Relaxed crystal structures

Zr8ON2 (C2/m), relaxed in r2SCAN:
{"group": "C2/m", "cell": {"a": 10.286, "b": 7.688, "c": 4.88, "beta": 91.27}, "sites": [["Zr", "4i", 0.1741, 0, 0.7341], ["Zr", "4i", 0.3904, 0, 0.2469], ["Zr", "8j", 0.1058, 0.2143, 0.2387], ["O", "2a", 0, 0, 0], ["N", "4i", 0.3858, 0, 0.7399]]}
